Relaxed structures from a DFT study of acetic acid adsorbed on bare bixbyite Y2O3(111)

They can include metastable forms and reference structures, such as a clean host or a free molecule. Learned potentials proposed many of the starting structures, and made any amorphous part.

A slab (2 C, 4 H, 74 O and 48 Y atoms), relaxed in r2SCAN+rVV10 with the first 40 atoms held:
128
Lattice="14.9658 0 0 -7.4829 12.9608 0 0 0 29" pbc="T T F"
O -0.028 6.558 5
O -1.793 9.699 5
O 1.81 9.658 5.001
O 3.585 6.307 5.317
O -3.818 6.697 5.316
O 0.222 12.912 5.317
O 9.199 3.11 5.449
O 7.665 6.412 5.45
O 10.955 0.029 5.457
O 5.573 3.434 5.451
O 2.027 3.454 5.459
O 9.457 9.473 5.458
Y 7.277 2.026 5.811
Y 9.565 5.29 5.811
Y 5.596 5.64 5.811
Y -0.003 8.639 5.75
Y -1.866 5.791 5.893
Y 3.393 8.45 5.894
Y -1.538 11.675 5.894
Y 11.103 2.109 6.04
Y 3.754 2.286 6.041
Y 1.62 5.535 6.039
Y 7.582 8.562 6.041
Y -3.504 8.785 6.039
Y 1.873 11.597 6.039
Y 0.318 2.337 6.259
Y -5.621 11.512 6.259
Y 5.294 12.068 6.259
O 1.976 0.774 6.368
O 13.301 1.325 6.368
O 7.161 10.857 6.368
O 5.379 0.816 6.641
O 11.563 4.25 6.64
O 5.496 7.889 6.642
O -0.355 4.382 6.806
O 3.86 10.463 6.805
O -3.515 11.072 6.805
O -1.696 7.598 7.076
O 1.743 7.694 7.076
O -0.058 10.624 7.076
O 7.556 2.283 7.976
O 5.681 5.273 7.98
O 9.212 5.398 7.978
O 10.998 1.9 8.213
O 3.626 2.486 8.214
O 7.817 8.576 8.214
O 0.291 2.109 8.44
O 2.014 5.129 8.363
O -4.048 8.653 8.355
O -5.808 11.65 8.439
O 2.035 12.142 8.357
O 5.5 12.153 8.44
Y 2.136 0.879 8.835
Y 5.577 1.339 8.807
Y 13.135 1.411 8.835
Y 11.017 4.161 8.809
Y 5.84 7.446 8.822
Y 7.17 10.667 8.815
Y 0.008 4.325 9.022
Y 7.483 4.317 9.017
Y -3.747 10.796 9.013
Y 3.72 10.792 9.02
Y 9.11 1.183 9.223
Y 3.953 4.484 9.226
Y 1.847 7.243 9.22
Y 9.386 7.298 9.221
Y -2.133 7.757 9.199
Y 0.297 10.934 9.192
O -0.296 6.52 9.602
O 1.956 9.468 9.581
O -1.697 9.947 9.591
O -2.007 3.506 9.682
O 5.444 9.466 9.69
O -3.442 12.941 9.676
O 7.142 0.076 9.821
O 11.337 6.154 9.819
O 3.975 6.736 9.857
O 7.419 6.357 10.045
O 5.758 3.228 10.054
O 9.285 3.36 10.058
O 13.21 0.932 10.961
O 1.688 1.037 10.965
O 7.537 10.972 10.955
O 0.366 4.258 11.242
O -3.982 10.521 11.227
O 3.63 11.083 11.264
O 9.476 0.729 11.39
O 3.393 4.346 11.398
O 9.583 7.821 11.397
O 1.67 7.36 11.58
O 0.288 10.752 11.621
O -1.972 7.863 11.672
Y -0.298 6.311 11.784
Y 2.097 9.565 11.816
Y -1.879 10.082 11.769
Y 5.658 10.053 11.945
Y 7.381 0.07 11.991
Y -1.624 3.106 11.993
Y 11.217 6.351 11.991
Y -3.982 12.808 11.992
Y 3.79 6.38 12.093
Y 9.022 9.915 12.142
Y 11.564 0.181 12.15
Y 1.86 2.834 12.166
Y 9.374 2.995 12.224
Y 5.416 3.314 12.222
Y 7.683 6.597 12.208
Y 0.009 0.008 12.283
O 5.786 5.487 12.53
O 7.312 2.212 12.588
O -2.022 5.185 12.564
O 9.394 5.199 12.577
O -1.979 12.121 12.573
O 3.817 1.922 12.719
O 11.381 2.32 12.721
O 7.233 8.684 12.701
O 4.051 8.637 12.778
O 0.014 2.072 13.04
O -5.696 11.89 13.032
O 5.688 11.932 13.028
C 3.602 8.306 14.084
O 3.26 7.052 14.198
O 2.286 9.218 14.155
H 1.74 8.78 14.813
H 4.68 9.938 15.008
H 5.488 8.356 15.052
C 4.527 8.866 15.141
H 4.114 8.675 16.131

A slab (2 C, 4 H, 74 O and 48 Y atoms), relaxed in r2SCAN+rVV10 with the first 40 atoms held:
128
Lattice="14.9658 0 0 -7.4829 12.9608 0 0 0 29" pbc="T T F"
O -0.028 6.558 5
O -1.793 9.699 5
O 1.81 9.658 5.001
O 3.585 6.307 5.317
O -3.818 6.697 5.316
O 0.222 12.912 5.317
O 9.199 3.11 5.449
O 7.665 6.412 5.45
O 10.955 0.029 5.457
O 5.573 3.434 5.451
O 2.027 3.454 5.459
O 9.457 9.473 5.458
Y 7.277 2.026 5.811
Y 9.565 5.29 5.811
Y 5.596 5.64 5.811
Y -0.003 8.639 5.75
Y -1.866 5.791 5.893
Y 3.393 8.45 5.894
Y -1.538 11.675 5.894
Y 11.103 2.109 6.04
Y 3.754 2.286 6.041
Y 1.62 5.535 6.039
Y 7.582 8.562 6.041
Y -3.504 8.785 6.039
Y 1.873 11.597 6.039
Y 0.318 2.337 6.259
Y -5.621 11.512 6.259
Y 5.294 12.068 6.259
O 1.976 0.774 6.368
O 13.301 1.325 6.368
O 7.161 10.857 6.368
O 5.379 0.816 6.641
O 11.563 4.25 6.64
O 5.496 7.889 6.642
O -0.355 4.382 6.806
O 3.86 10.463 6.805
O -3.515 11.072 6.805
O -1.696 7.598 7.076
O 1.743 7.694 7.076
O -0.058 10.624 7.076
O 7.549 2.281 7.973
O 5.676 5.272 7.972
O 9.21 5.402 7.974
O 10.997 1.896 8.217
O 3.623 2.483 8.208
O 7.821 8.575 8.214
O 0.286 2.105 8.444
O 2 5.132 8.356
O -4.048 8.657 8.356
O -5.806 11.648 8.446
O 2.038 12.135 8.364
O 5.513 12.15 8.438
Y 2.139 0.879 8.819
Y 5.579 1.339 8.81
Y 11.013 4.158 8.809
Y 5.85 7.454 8.807
Y 7.166 10.665 8.844
Y 13.129 1.397 8.865
Y -0.004 4.32 9.018
Y 7.477 4.322 9.004
Y -3.74 10.8 9.015
Y 3.752 10.799 9.027
Y 9.101 1.186 9.212
Y 3.944 4.478 9.208
Y 1.822 7.238 9.204
Y 9.386 7.298 9.22
Y -2.142 7.763 9.2
Y 0.31 10.933 9.205
O -0.298 6.53 9.595
O 1.984 9.455 9.614
O -1.686 9.95 9.593
O -2.011 3.501 9.684
O 5.455 9.446 9.689
O -3.444 12.949 9.677
O 7.136 0.065 9.825
O 11.337 6.15 9.819
O 3.957 6.732 9.807
O 5.751 3.239 10.045
O 9.268 3.374 10.043
O 7.409 6.353 10.047
O 13.207 0.911 10.997
O 1.698 1.065 10.951
O 7.492 10.997 10.986
O 0.352 4.267 11.229
O -3.974 10.534 11.227
O 3.693 11.132 11.23
O 9.435 0.768 11.375
O 3.392 4.378 11.373
O 9.587 7.833 11.382
O 1.648 7.334 11.671
O -1.987 7.868 11.664
O 0.312 10.749 11.65
Y -0.325 6.311 11.776
Y 2.2 9.57 11.795
Y -1.863 10.087 11.773
Y 7.378 0.075 12.009
Y -1.638 3.107 11.989
Y 11.207 6.357 11.992
Y 3.835 6.508 11.974
Y 5.603 9.945 12.039
Y -3.967 12.824 11.991
Y 1.87 2.873 12.144
Y 9.017 9.937 12.129
Y 0.054 0.066 12.2
Y 11.419 0.218 12.2
Y 9.334 3.032 12.212
Y 5.395 3.35 12.213
Y 7.678 6.608 12.211
O 4.002 8.568 12.528
O 7.277 2.229 12.577
O -2.031 5.191 12.576
O 9.378 5.223 12.585
O 5.753 5.527 12.57
O -1.981 12.123 12.582
O 3.81 1.948 12.718
O 11.344 2.397 12.658
O 7.274 8.679 12.691
O 0.033 2.092 13.03
O -5.696 11.922 13.008
O 5.773 12.022 13.201
O 3.701 12.107 14.149
C 4.982 11.758 14.365
O 5.114 10.301 14.477
H 4.235 9.955 14.663
H 13.113 0.525 15.445
C 5.616 12.403 15.58
H 6.637 12.044 15.711
H 5.03 12.164 16.467

A slab (2 C, 4 H, 74 O and 48 Y atoms), relaxed in r2SCAN+rVV10 with the first 40 atoms held:
128
Lattice="14.9658 0 0 -7.4829 12.9608 0 0 0 29" pbc="T T F"
O -0.028 6.558 5
O -1.793 9.699 5
O 1.81 9.658 5.001
O 3.585 6.307 5.317
O -3.818 6.697 5.316
O 0.222 12.912 5.317
O 9.199 3.11 5.449
O 7.665 6.412 5.45
O 10.955 0.029 5.457
O 5.573 3.434 5.451
O 2.027 3.454 5.459
O 9.457 9.473 5.458
Y 7.277 2.026 5.811
Y 9.565 5.29 5.811
Y 5.596 5.64 5.811
Y -0.003 8.639 5.75
Y -1.866 5.791 5.893
Y 3.393 8.45 5.894
Y -1.538 11.675 5.894
Y 11.103 2.109 6.04
Y 3.754 2.286 6.041
Y 1.62 5.535 6.039
Y 7.582 8.562 6.041
Y -3.504 8.785 6.039
Y 1.873 11.597 6.039
Y 0.318 2.337 6.259
Y -5.621 11.512 6.259
Y 5.294 12.068 6.259
O 1.976 0.774 6.368
O 13.301 1.325 6.368
O 7.161 10.857 6.368
O 5.379 0.816 6.641
O 11.563 4.25 6.64
O 5.496 7.889 6.642
O -0.355 4.382 6.806
O 3.86 10.463 6.805
O -3.515 11.072 6.805
O -1.696 7.598 7.076
O 1.743 7.694 7.076
O -0.058 10.624 7.076
O 7.555 2.285 7.977
O 5.689 5.276 7.986
O 9.202 5.411 7.987
O 10.997 1.902 8.214
O 3.628 2.485 8.213
O 7.817 8.562 8.222
O 2.028 12.138 8.348
O 0.291 2.113 8.438
O 2.008 5.127 8.357
O -4.056 8.648 8.366
O -5.798 11.65 8.434
O 5.505 12.164 8.433
Y 2.136 0.881 8.836
Y 5.579 1.332 8.798
Y 13.136 1.417 8.831
Y 11.013 4.163 8.811
Y 5.832 7.449 8.838
Y 7.172 10.669 8.818
Y 0.005 4.322 9.019
Y 7.479 4.323 9.029
Y -3.744 10.796 9.012
Y 3.738 10.809 9.006
Y 9.109 1.183 9.22
Y 3.95 4.487 9.241
Y 1.841 7.227 9.198
Y 9.374 7.295 9.241
Y -2.14 7.757 9.2
Y 0.306 10.926 9.194
O -0.289 6.529 9.601
O 1.976 9.446 9.591
O -1.687 9.944 9.593
O -2.009 3.519 9.677
O 5.445 9.481 9.655
O -3.44 12.941 9.674
O 7.144 0.058 9.816
O 11.332 6.155 9.828
O 3.95 6.723 9.843
O 5.759 3.217 10.051
O 9.283 3.365 10.056
O 7.386 6.344 10.122
O 7.544 11 10.937
O 1.692 1.05 10.962
O 13.221 0.955 10.956
O 0.366 4.262 11.235
O -3.974 10.521 11.224
O 3.613 11.165 11.21
O 9.471 0.75 11.385
O 3.437 4.345 11.404
O 9.587 7.821 11.431
O 1.636 7.335 11.695
O -1.981 7.86 11.666
O 0.312 10.735 11.658
Y -0.327 6.303 11.782
Y 2.195 9.555 11.763
Y -1.866 10.081 11.773
Y 5.606 10.027 11.95
Y 7.399 0.046 11.987
Y -1.622 3.106 11.994
Y 11.229 6.345 12.003
Y -3.994 12.79 11.983
Y 11.569 0.2 12.137
Y 3.696 6.523 12.121
Y 9.013 9.949 12.134
Y 1.859 2.847 12.166
Y 9.365 2.993 12.219
Y 5.367 3.203 12.198
Y -0.006 0.009 12.281
Y 7.78 6.666 12.294
O 4.026 8.629 12.483
O 7.3 2.185 12.577
O -2.019 5.181 12.586
O 9.423 5.197 12.593
O -1.978 12.124 12.56
O 3.791 1.885 12.742
O 11.376 2.342 12.71
O 5.852 5.383 12.682
O 7.253 8.745 12.709
O 0.016 2.082 13.037
O -5.702 11.903 13.035
O 5.665 11.951 13.023
C 5.554 5.62 14.099
O 4.32 6.064 14.227
H 6.148 7.479 14.411
O 6.573 6.609 14.483
H 5.136 3.585 14.742
H 6.881 4.008 14.755
C 5.87 4.38 14.93
H 5.761 4.639 15.982

A slab (2 C, 4 H, 74 O and 48 Y atoms), relaxed in r2SCAN+rVV10 with the first 40 atoms held:
128
Lattice="14.9658 0 0 -7.4829 12.9608 0 0 0 29" pbc="T T F"
O -0.028 6.558 5
O -1.793 9.699 5
O 1.81 9.658 5.001
O 3.585 6.307 5.317
O -3.818 6.697 5.316
O 0.222 12.912 5.317
O 9.199 3.11 5.449
O 7.665 6.412 5.45
O 10.955 0.029 5.457
O 5.573 3.434 5.451
O 2.027 3.454 5.459
O 9.457 9.473 5.458
Y 7.277 2.026 5.811
Y 9.565 5.29 5.811
Y 5.596 5.64 5.811
Y -0.003 8.639 5.75
Y -1.866 5.791 5.893
Y 3.393 8.45 5.894
Y -1.538 11.675 5.894
Y 11.103 2.109 6.04
Y 3.754 2.286 6.041
Y 1.62 5.535 6.039
Y 7.582 8.562 6.041
Y -3.504 8.785 6.039
Y 1.873 11.597 6.039
Y 0.318 2.337 6.259
Y -5.621 11.512 6.259
Y 5.294 12.068 6.259
O 1.976 0.774 6.368
O 13.301 1.325 6.368
O 7.161 10.857 6.368
O 5.379 0.816 6.641
O 11.563 4.25 6.64
O 5.496 7.889 6.642
O -0.355 4.382 6.806
O 3.86 10.463 6.805
O -3.515 11.072 6.805
O -1.696 7.598 7.076
O 1.743 7.694 7.076
O -0.058 10.624 7.076
O 7.553 2.282 7.975
O 5.684 5.279 7.974
O 9.214 5.406 7.977
O 10.995 1.901 8.213
O 3.62 2.478 8.219
O 7.818 8.567 8.216
O 2.032 12.154 8.347
O 0.282 2.103 8.437
O 2.006 5.124 8.356
O -4.037 8.646 8.369
O -5.805 11.653 8.447
O 5.515 12.162 8.437
Y 5.569 1.344 8.811
Y 13.134 1.411 8.81
Y 11.002 4.167 8.799
Y 5.828 7.445 8.831
Y 7.171 10.652 8.815
Y 2.124 0.887 8.869
Y 0.016 4.322 9.027
Y 7.48 4.322 9.005
Y -3.739 10.785 9.02
Y 3.736 10.809 9.005
Y 9.104 1.185 9.224
Y 3.952 4.489 9.217
Y 1.827 7.241 9.206
Y 9.388 7.297 9.23
Y -2.108 7.733 9.22
Y 0.303 10.94 9.193
O 1.98 9.488 9.547
O -0.292 6.477 9.637
O -1.678 9.93 9.602
O 12.938 3.507 9.673
O 5.443 9.466 9.677
O -3.455 12.943 9.693
O 7.134 0.075 9.822
O 11.34 6.146 9.832
O 3.954 6.718 9.861
O 5.772 3.243 10.044
O 9.282 3.367 10.053
O 7.408 6.35 10.056
O 13.252 0.957 10.957
O 1.646 1.073 11.018
O 7.549 10.941 10.951
O -3.967 10.506 11.235
O 3.64 11.144 11.216
O 0.321 4.154 11.255
O 9.469 0.744 11.396
O 3.402 4.339 11.353
O 9.587 7.808 11.401
O 1.637 7.434 11.474
O -1.94 7.839 11.715
Y 2.176 9.552 11.739
O 0.315 10.762 11.653
Y -1.85 10.064 11.781
Y -1.687 3.137 11.902
Y -0.219 6.259 11.877
Y 7.368 0.078 11.993
Y 11.225 6.359 12.001
Y 5.582 9.951 11.989
Y -3.975 12.799 11.99
Y 11.579 0.179 12.124
Y 3.688 6.486 12.093
Y 9.029 9.882 12.147
Y 1.967 2.931 12.233
Y 9.364 3.001 12.217
Y 5.422 3.365 12.208
Y 7.649 6.59 12.224
Y 7.495 12.854 12.175
O 7.31 2.235 12.588
O -2.025 5.159 12.589
O 9.385 5.203 12.588
O 5.704 5.546 12.586
O 3.97 8.591 12.581
O -1.979 12.105 12.587
O 3.881 1.91 12.657
O 11.388 2.329 12.704
O 7.255 8.671 12.719
O -5.709 11.877 13.027
O 5.683 11.921 13.007
O -0.072 2.009 13.209
O 1.556 5.826 13.605
H -0.067 2.113 14.165
O 1.871 3.789 14.442
C 1.484 4.972 14.559
H -0.217 5.449 15.719
C 0.868 5.423 15.855
H 1.192 6.433 16.103
H 1.101 4.732 16.661

A slab (2 C, 4 H, 74 O and 48 Y atoms), relaxed in r2SCAN+rVV10 with the first 40 atoms held:
128
Lattice="14.9658 0 0 -7.4829 12.9608 0 0 0 29" pbc="T T F"
O -0.028 6.558 5
O -1.793 9.699 5
O 1.81 9.658 5.001
O 3.585 6.307 5.317
O -3.818 6.697 5.316
O 0.222 12.912 5.317
O 9.199 3.11 5.449
O 7.665 6.412 5.45
O 10.955 0.029 5.457
O 5.573 3.434 5.451
O 2.027 3.454 5.459
O 9.457 9.473 5.458
Y 7.277 2.026 5.811
Y 9.565 5.29 5.811
Y 5.596 5.64 5.811
Y -0.003 8.639 5.75
Y -1.866 5.791 5.893
Y 3.393 8.45 5.894
Y -1.538 11.675 5.894
Y 11.103 2.109 6.04
Y 3.754 2.286 6.041
Y 1.62 5.535 6.039
Y 7.582 8.562 6.041
Y -3.504 8.785 6.039
Y 1.873 11.597 6.039
Y 0.318 2.337 6.259
Y -5.621 11.512 6.259
Y 5.294 12.068 6.259
O 1.976 0.774 6.368
O 13.301 1.325 6.368
O 7.161 10.857 6.368
O 5.379 0.816 6.641
O 11.563 4.25 6.64
O 5.496 7.889 6.642
O -0.355 4.382 6.806
O 3.86 10.463 6.805
O -3.515 11.072 6.805
O -1.696 7.598 7.076
O 1.743 7.694 7.076
O -0.058 10.624 7.076
O 7.564 2.271 7.971
O 5.711 5.277 7.963
O 9.214 5.404 7.972
O 10.997 1.897 8.209
O 3.626 2.467 8.207
O 7.815 8.579 8.211
O 2 5.116 8.348
O 0.279 2.107 8.438
O -4.042 8.664 8.366
O 2.039 12.134 8.358
O 5.507 12.157 8.442
O -5.807 11.669 8.453
Y 5.581 1.33 8.807
Y 13.134 1.41 8.806
Y 11.004 4.171 8.797
Y 5.832 7.446 8.824
Y 7.172 10.66 8.819
Y 2.124 0.905 8.88
Y 0.006 4.332 9.031
Y 7.49 4.316 9.006
Y -3.743 10.801 9.026
Y 3.736 10.789 9.016
Y 9.111 1.177 9.218
Y 3.968 4.479 9.163
Y 1.819 7.217 9.217
Y 9.382 7.306 9.21
Y -2.117 7.744 9.215
Y 0.309 10.921 9.199
O -0.301 6.495 9.622
O 1.979 9.453 9.576
O -1.685 9.944 9.609
O 4.022 0.002 9.715
O 12.937 3.501 9.667
O 5.454 9.465 9.689
O 7.144 0.056 9.821
O 11.324 6.16 9.811
O 3.959 6.71 9.829
O 5.793 3.218 10.025
O 7.409 6.353 10.043
O 9.293 3.36 10.053
O 13.259 0.959 10.959
O 1.658 1.15 11.04
O 7.549 10.972 10.957
O -3.973 10.535 11.245
O 3.634 11.113 11.24
O 0.302 4.178 11.269
O 3.454 4.29 11.258
O 9.485 0.739 11.384
O 9.559 7.835 11.374
O 1.651 7.342 11.548
O -1.987 7.858 11.702
O 0.321 10.736 11.67
Y 2.178 9.494 11.763
Y -1.863 10.081 11.788
Y -1.692 3.134 11.895
Y -0.313 6.28 11.904
Y 7.396 0.059 11.99
Y 11.182 6.38 11.98
Y 5.586 9.955 11.999
Y -3.977 12.847 12.012
Y 11.581 0.168 12.118
Y 3.749 6.429 12.06
Y 9.027 9.906 12.147
Y 1.981 3.029 12.233
Y 9.374 2.997 12.216
Y 5.436 3.341 12.191
Y 7.653 6.602 12.209
Y 7.506 12.887 12.175
O -2.119 5.137 12.498
O 7.325 2.215 12.58
O 9.363 5.205 12.574
O 5.747 5.505 12.556
O 3.996 8.548 12.579
O -1.977 12.137 12.577
O 11.393 2.304 12.721
O 7.26 8.686 12.729
O 3.841 1.963 12.759
O -5.707 11.909 13.029
O 5.701 11.94 13.014
O -0.013 2.081 13.265
O 2.336 5.115 13.653
O 0.468 6.227 14.143
H -0.209 2.051 14.206
C 1.6 5.804 14.452
H 2.969 6.882 15.658
C 2.18 6.137 15.799
H 2.652 5.257 16.235
H 1.423 6.543 16.464

A slab (72 O and 48 Y atoms), relaxed in r2SCAN+rVV10 with the first 40 atoms held:
120
Lattice="14.9658 0 0 -7.4829 12.9608 0 0 0 25" pbc="T T F"
O -0.028 6.558 5
O -1.793 9.699 5
O 1.81 9.658 5.001
O 3.585 6.307 5.317
O -3.818 6.697 5.316
O 0.222 12.912 5.317
O 9.199 3.11 5.449
O 7.665 6.412 5.45
O 10.955 0.029 5.457
O 5.573 3.434 5.451
O 2.027 3.454 5.459
O 9.457 9.473 5.458
Y 7.277 2.026 5.811
Y 9.565 5.29 5.811
Y 5.596 5.64 5.811
Y -0.003 8.639 5.75
Y -1.866 5.791 5.893
Y 3.393 8.45 5.894
Y -1.538 11.675 5.894
Y 11.103 2.109 6.04
Y 3.754 2.286 6.041
Y 1.62 5.535 6.039
Y 7.582 8.562 6.041
Y -3.504 8.785 6.039
Y 1.873 11.597 6.039
Y 0.318 2.337 6.259
Y -5.621 11.512 6.259
Y 5.294 12.068 6.259
O 1.976 0.774 6.368
O 13.301 1.325 6.368
O 7.161 10.857 6.368
O 5.379 0.816 6.641
O 11.563 4.25 6.64
O 5.496 7.889 6.642
O -0.355 4.382 6.806
O 3.86 10.463 6.805
O -3.515 11.072 6.805
O -1.696 7.598 7.076
O 1.743 7.694 7.076
O -0.058 10.624 7.076
O 7.553 2.281 7.978
O 5.679 5.273 7.979
O 9.207 5.401 7.978
O 10.995 1.898 8.213
O 3.625 2.485 8.214
O 7.819 8.574 8.214
O 0.29 2.111 8.439
O 2.006 5.128 8.358
O -4.048 8.654 8.358
O -5.803 11.649 8.438
O 2.032 12.134 8.358
O 5.504 12.157 8.439
Y 2.135 0.875 8.834
Y 5.577 1.339 8.809
Y 13.134 1.412 8.834
Y 11.011 4.161 8.809
Y 5.851 7.456 8.81
Y 7.17 10.669 8.834
Y -0.003 4.319 9.018
Y 7.48 4.319 9.017
Y -3.745 10.799 9.018
Y 3.738 10.799 9.018
Y 9.109 1.181 9.225
Y 3.948 4.477 9.226
Y 1.826 7.226 9.201
Y 9.383 7.298 9.226
Y -2.142 7.762 9.201
Y 0.306 10.93 9.201
O -0.295 6.527 9.597
O 1.972 9.441 9.597
O -1.686 9.949 9.597
O -2.013 3.51 9.677
O 5.444 9.463 9.677
O -3.441 12.944 9.677
O 7.141 0.064 9.821
O 11.334 6.152 9.821
O 3.964 6.74 9.822
O 5.753 3.236 10.056
O 9.28 3.364 10.056
O 7.407 6.355 10.056
O 13.217 0.945 10.959
O 1.689 1.038 10.96
O 7.534 10.974 10.96
O 0.348 4.256 11.23
O -3.975 10.527 11.23
O 3.617 11.135 11.23
O 9.462 0.748 11.394
O 3.396 4.387 11.394
O 9.581 7.821 11.394
O 1.659 7.313 11.669
O -1.982 7.863 11.668
O 0.314 10.741 11.668
Y -0.324 6.301 11.777
Y 2.183 9.53 11.777
Y -1.868 10.086 11.776
Y 7.378 0.076 11.994
Y -1.627 3.103 11.995
Y 11.206 6.351 11.994
Y 3.856 6.529 11.995
Y 5.603 10.001 11.995
Y -3.986 12.813 11.995
Y 11.566 0.188 12.14
Y 1.86 2.846 12.14
Y 9.014 9.922 12.14
Y 9.363 2.998 12.223
Y 5.394 3.348 12.223
Y 7.682 6.61 12.223
Y 7.48 12.959 12.286
O 7.294 2.225 12.585
O -2.033 5.184 12.577
O 9.386 5.204 12.585
O 5.76 5.527 12.585
O 4.004 8.609 12.577
O -1.98 12.125 12.577
O 3.811 1.94 12.717
O 11.375 2.331 12.717
O 7.254 8.685 12.717
O 0.022 2.079 13.035
O -5.696 11.898 13.035
O 5.665 11.94 13.034
